Relaxed structures: P-3m1 MgCl2(0001) on P21/m HfS3(001)

10 cells of MgCl2(0001) on 6 of HfS3(001), with [1-100] along [1-10]; the film is strained by −0.4% and −2.6% in the plane and +2.3% along its normal. The learned potential PET-MAD placed the film on the substrate, for up to three pairs of terminations. DFT then relaxed up to 6 Å on each side of the interface, with the rest of the substrate held and the rest of the film rigid, and the same atoms of each slab alone.

The interface (80 Cl, 36 Hf, 40 Mg and 108 S atoms), relaxed in r2SCAN+rVV10:
264
Lattice="3.5909 5.0957 0 -14.3635 10.1914 0 0 0 61.44" pbc="T T F"
S -2.698 1.917 6.947
S 0.893 1.917 6.947
S -6.282 4.937 6.938
S -2.692 4.937 6.938
S 0.899 4.937 6.938
S -9.88 7.013 6.947
S -6.289 7.012 6.947
S -2.698 7.012 6.947
S -13.464 10.032 6.938
S -9.873 10.032 6.938
S -6.282 10.032 6.938
S -9.88 12.108 6.947
Hf -0.899 0.877 8.496
Hf -8.081 5.973 8.496
Hf -4.49 5.973 8.496
Hf -0.899 5.973 8.496
Hf -11.672 11.069 8.496
Hf -8.081 11.069 8.496
S -4.49 3.425 9.397
S -0.899 3.425 9.397
S -11.671 8.521 9.397
S -8.081 8.521 9.397
S -4.49 8.521 9.397
S -11.671 13.617 9.397
S -6.285 5.97 10.345
S -2.694 5.97 10.345
S 0.897 5.97 10.345
S -13.467 11.066 10.345
S -9.876 11.066 10.345
S -6.285 11.066 10.345
Hf -2.693 3.424 11.242
Hf 0.898 3.423 11.242
Hf -9.875 8.519 11.242
Hf -6.284 8.519 11.242
Hf -2.693 8.519 11.242
Hf -9.875 13.615 11.242
S -0.898 2.379 12.787
S -4.489 4.452 12.803
S -0.898 4.452 12.803
S 2.693 4.452 12.803
S -8.079 7.475 12.787
S -4.489 7.475 12.787
S -0.898 7.475 12.787
S -11.67 9.548 12.803
S -8.079 9.548 12.803
S -4.489 9.548 12.803
S -11.67 12.571 12.787
S -8.079 12.571 12.787
S -6.284 6.12 15.845
S -2.693 6.12 15.845
S 0.898 6.12 15.845
S -13.466 11.216 15.845
S -9.875 11.216 15.845
S -6.284 11.216 15.845
S -2.693 3.098 15.86
S 0.898 3.098 15.86
S -9.875 8.193 15.86
S -6.284 8.193 15.86
S -2.693 8.193 15.86
S -9.875 13.289 15.86
Hf -0.898 2.054 17.406
Hf -8.079 7.149 17.406
Hf -4.489 7.149 17.406
Hf -0.898 7.149 17.406
Hf -11.67 12.245 17.406
Hf -8.079 12.245 17.406
S -4.489 4.603 18.307
S -0.898 4.603 18.307
S 2.693 4.603 18.307
S -11.67 9.698 18.307
S -8.079 9.698 18.307
S -4.489 9.698 18.307
S -2.693 2.053 19.259
S 0.898 2.053 19.259
S -9.875 7.149 19.259
S -6.284 7.149 19.259
S -2.693 7.149 19.259
S -9.875 12.244 19.259
Hf -6.284 4.602 20.16
Hf -2.693 4.602 20.16
Hf 0.898 4.602 20.16
Hf -13.466 9.698 20.16
Hf -9.875 9.698 20.16
Hf -6.284 9.698 20.16
S -4.489 3.558 21.706
S -0.898 3.558 21.706
S -4.489 5.631 21.721
S -0.898 5.631 21.721
S 2.693 5.631 21.721
S -11.67 8.654 21.706
S -8.079 8.654 21.706
S -4.489 8.654 21.706
S -11.67 10.727 21.721
S -8.079 10.727 21.721
S -4.489 10.727 21.721
S -11.67 13.749 21.706
S -2.693 2.203 24.764
S 0.898 2.203 24.764
S -2.693 4.276 24.779
S 0.898 4.276 24.779
S -9.875 7.299 24.764
S -6.284 7.299 24.764
S -2.693 7.299 24.764
S -9.875 9.372 24.779
S -6.284 9.372 24.779
S -2.693 9.372 24.779
S -9.875 12.395 24.764
S -9.875 14.468 24.779
Hf -4.489 3.232 26.324
Hf -0.898 3.232 26.324
Hf -11.67 8.328 26.324
Hf -8.079 8.328 26.324
Hf -4.489 8.328 26.324
Hf -11.67 13.424 26.324
S -0.898 0.686 27.23
S -8.076 5.781 27.23
S -4.491 5.78 27.229
S -0.898 5.78 27.228
S -11.67 10.875 27.23
S -8.077 10.878 27.229
S -2.692 3.232 28.181
S 0.895 3.232 28.18
S -9.876 8.329 28.181
S -6.282 8.328 28.179
S -2.694 8.328 28.179
S -9.871 13.424 28.18
Hf -6.283 5.78 29.088
Hf -2.696 5.778 29.081
Hf 0.894 5.783 29.084
Hf -13.466 10.876 29.086
Hf -9.872 10.874 29.084
Hf -6.279 10.88 29.083
S -4.488 4.738 30.642
S -0.9 4.745 30.642
S 2.688 4.728 30.617
S -8.072 6.823 30.641
S -4.483 6.82 30.64
S -0.913 6.827 30.625
S -8.065 9.825 30.616
S -4.492 9.837 30.644
S -11.669 11.929 30.613
S -0.901 1.713 30.66
S -11.666 9.849 30.661
S -8.078 11.906 30.651
Cl -3.074 5.586 33.946
Cl -5.996 7.634 33.939
Cl -2.738 9.154 33.928
Cl -0.198 3.54 34.03
Cl 0.169 7.11 33.989
Cl -8.887 9.67 34.029
Cl -5.655 11.197 33.978
Cl 3.017 5.074 34.077
Cl -11.727 11.697 34.087
Cl -8.516 13.235 34.061
Mg -4.292 3.896 35.338
Mg -7.176 5.925 35.329
Mg -3.94 7.46 35.317
Mg -1.414 1.865 35.428
Mg -1.054 5.429 35.376
Mg -10.054 7.961 35.415
Mg -6.819 9.488 35.371
Mg 1.809 3.387 35.462
Mg -12.913 10.005 35.476
Mg -9.687 11.532 35.458
Cl -5.132 5.769 36.716
Cl -1.909 7.311 36.733
Cl -4.761 9.321 36.729
Cl 0.605 1.696 36.849
Cl -2.273 3.754 36.771
Cl 0.959 5.276 36.814
Cl -7.991 7.78 36.762
Cl -10.866 9.822 36.844
Cl -7.629 11.346 36.807
Cl -10.519 13.403 36.856
Cl -0.199 3.584 39.887
Cl 3.033 5.113 39.887
Cl -3.072 5.622 39.887
Cl 0.16 7.151 39.887
Cl -5.945 7.661 39.887
Cl -2.713 9.189 39.887
Cl -8.817 9.699 39.887
Cl -5.585 11.228 39.887
Cl -11.69 11.737 39.887
Cl -8.458 13.266 39.887
Mg -1.392 1.889 41.28
Mg 1.839 3.418 41.28
Mg -4.265 3.927 41.28
Mg -1.033 5.456 41.28
Mg -7.138 5.965 41.28
Mg -3.906 7.494 41.28
Mg -10.011 8.004 41.28
Mg -6.779 9.532 41.28
Mg -12.883 10.042 41.28
Mg -9.651 11.571 41.28
Cl 0.645 1.722 42.67
Cl -2.227 3.761 42.67
Cl 1.004 5.289 42.67
Cl -5.1 5.799 42.67
Cl -1.868 7.328 42.67
Cl -7.973 7.837 42.67
Cl -4.741 9.366 42.67
Cl -10.845 9.875 42.67
Cl -7.614 11.404 42.67
Cl -10.486 13.443 42.67
Cl -0.199 3.584 45.867
Cl 3.033 5.113 45.867
Cl -3.072 5.622 45.867
Cl 0.16 7.151 45.867
Cl -5.945 7.661 45.867
Cl -2.713 9.189 45.867
Cl -8.817 9.699 45.867
Cl -5.585 11.228 45.867
Cl -11.69 11.737 45.867
Cl -8.458 13.266 45.867
Mg -1.392 1.889 47.26
Mg 1.839 3.418 47.26
Mg -4.265 3.927 47.26
Mg -1.033 5.456 47.26
Mg -7.138 5.965 47.26
Mg -3.906 7.494 47.26
Mg -10.011 8.004 47.26
Mg -6.779 9.532 47.26
Mg -12.883 10.042 47.26
Mg -9.651 11.571 47.26
Cl 0.645 1.722 48.651
Cl -2.227 3.761 48.651
Cl 1.004 5.289 48.651
Cl -5.1 5.799 48.651
Cl -1.868 7.328 48.651
Cl -7.973 7.837 48.651
Cl -4.741 9.366 48.651
Cl -10.845 9.875 48.651
Cl -7.614 11.404 48.651
Cl -10.486 13.443 48.651
Cl -0.17 3.611 51.738
Cl 3.061 5.139 51.738
Cl -3.043 5.649 51.738
Cl 0.189 7.178 51.738
Cl -5.916 7.687 51.738
Cl -2.684 9.216 51.738
Cl -8.789 9.726 51.738
Cl -5.557 11.254 51.738
Cl -11.661 11.764 51.738
Cl -8.429 13.293 51.738
Mg -1.365 1.914 53.12
Mg 1.866 3.443 53.12
Mg -4.238 3.953 53.12
Mg -1.006 5.481 53.12
Mg -7.111 5.991 53.12
Mg -3.879 7.52 53.12
Mg -9.984 8.029 53.12
Mg -6.752 9.558 53.12
Mg -12.856 10.068 53.12
Mg -9.624 11.596 53.12
Cl 0.675 1.748 54.516
Cl -2.198 3.787 54.516
Cl 1.034 5.315 54.516
Cl -5.071 5.825 54.516
Cl -1.839 7.354 54.516
Cl -7.943 7.863 54.516
Cl -4.712 9.392 54.516
Cl -10.816 9.902 54.516
Cl -7.584 11.43 54.516
Cl -10.457 13.469 54.516

The strained slab of P-3m1 MgCl2(0001) alone (80 Cl and 40 Mg atoms), relaxed in r2SCAN+rVV10:
120
Lattice="3.5909 5.0957 0 -14.3635 10.1914 0 0 0 33.6" pbc="T T F"
Cl -0.234 3.544 6.548
Cl 2.998 5.073 6.548
Cl -3.106 5.582 6.548
Cl 0.125 7.111 6.548
Cl -5.979 7.62 6.548
Cl -2.747 9.149 6.548
Cl -8.852 9.659 6.548
Cl -5.62 11.187 6.548
Cl -11.724 11.697 6.548
Cl -8.493 13.226 6.548
Mg -1.428 1.851 7.945
Mg 1.804 3.38 7.945
Mg -4.3 3.889 7.945
Mg -1.068 5.418 7.945
Mg -7.173 5.927 7.945
Mg -3.941 7.456 7.945
Mg -10.046 7.966 7.945
Mg -6.814 9.495 7.945
Mg -12.918 10.004 7.945
Mg -9.687 11.533 7.945
Cl 0.612 1.683 9.33
Cl -2.26 3.721 9.33
Cl 0.971 5.25 9.33
Cl -5.133 5.76 9.33
Cl -1.901 7.288 9.33
Cl -8.006 7.798 9.33
Cl -4.774 9.327 9.33
Cl -10.879 9.836 9.33
Cl -7.647 11.365 9.33
Cl -10.52 13.403 9.33
Cl -0.207 3.572 12.422
Cl 3.025 5.101 12.422
Cl -3.08 5.61 12.422
Cl 0.152 7.139 12.422
Cl -5.953 7.648 12.422
Cl -2.721 9.177 12.422
Cl -8.825 9.687 12.422
Cl -5.593 11.215 12.422
Cl -11.698 11.725 12.422
Cl -8.466 13.254 12.422
Mg -1.4 1.877 13.815
Mg 1.831 3.405 13.815
Mg -4.273 3.915 13.815
Mg -1.041 5.443 13.815
Mg -7.146 5.953 13.815
Mg -3.914 7.482 13.815
Mg -10.018 7.991 13.815
Mg -6.787 9.52 13.815
Mg -12.891 10.03 13.815
Mg -9.659 11.558 13.815
Cl 0.637 1.71 15.206
Cl -2.235 3.748 15.206
Cl 0.996 5.277 15.206
Cl -5.108 5.787 15.206
Cl -1.876 7.315 15.206
Cl -7.981 7.825 15.206
Cl -4.749 9.353 15.206
Cl -10.853 9.863 15.206
Cl -7.622 11.392 15.206
Cl -10.494 13.43 15.206
Cl -0.207 3.572 18.402
Cl 3.025 5.101 18.402
Cl -3.08 5.61 18.402
Cl 0.152 7.139 18.402
Cl -5.953 7.648 18.402
Cl -2.721 9.177 18.402
Cl -8.825 9.687 18.402
Cl -5.593 11.215 18.402
Cl -11.698 11.725 18.402
Cl -8.466 13.254 18.402
Mg -1.4 1.877 19.796
Mg 1.831 3.405 19.796
Mg -4.273 3.915 19.796
Mg -1.041 5.443 19.796
Mg -7.146 5.953 19.796
Mg -3.914 7.482 19.796
Mg -10.018 7.991 19.796
Mg -6.787 9.52 19.796
Mg -12.891 10.03 19.796
Mg -9.659 11.558 19.796
Cl 0.637 1.71 21.186
Cl -2.235 3.748 21.186
Cl 0.996 5.277 21.186
Cl -5.108 5.787 21.186
Cl -1.876 7.315 21.186
Cl -7.981 7.825 21.186
Cl -4.749 9.353 21.186
Cl -10.853 9.863 21.186
Cl -7.622 11.392 21.186
Cl -10.494 13.43 21.186
Cl -0.178 3.598 24.273
Cl 3.053 5.127 24.273
Cl -3.051 5.637 24.273
Cl 0.181 7.165 24.273
Cl -5.924 7.675 24.273
Cl -2.692 9.204 24.273
Cl -8.796 9.713 24.273
Cl -5.565 11.242 24.273
Cl -11.669 11.751 24.273
Cl -8.437 13.28 24.273
Mg -1.373 1.902 25.656
Mg 1.858 3.431 25.656
Mg -4.246 3.94 25.656
Mg -1.014 5.469 25.656
Mg -7.119 5.979 25.656
Mg -3.887 7.507 25.656
Mg -9.992 8.017 25.656
Mg -6.76 9.546 25.656
Mg -12.864 10.055 25.656
Mg -9.632 11.584 25.656
Cl 0.667 1.736 27.052
Cl -2.206 3.774 27.052
Cl 1.026 5.303 27.052
Cl -5.079 5.813 27.052
Cl -1.847 7.341 27.052
Cl -7.951 7.851 27.052
Cl -4.72 9.38 27.052
Cl -10.824 9.889 27.052
Cl -7.592 11.418 27.052
Cl -10.465 13.456 27.052
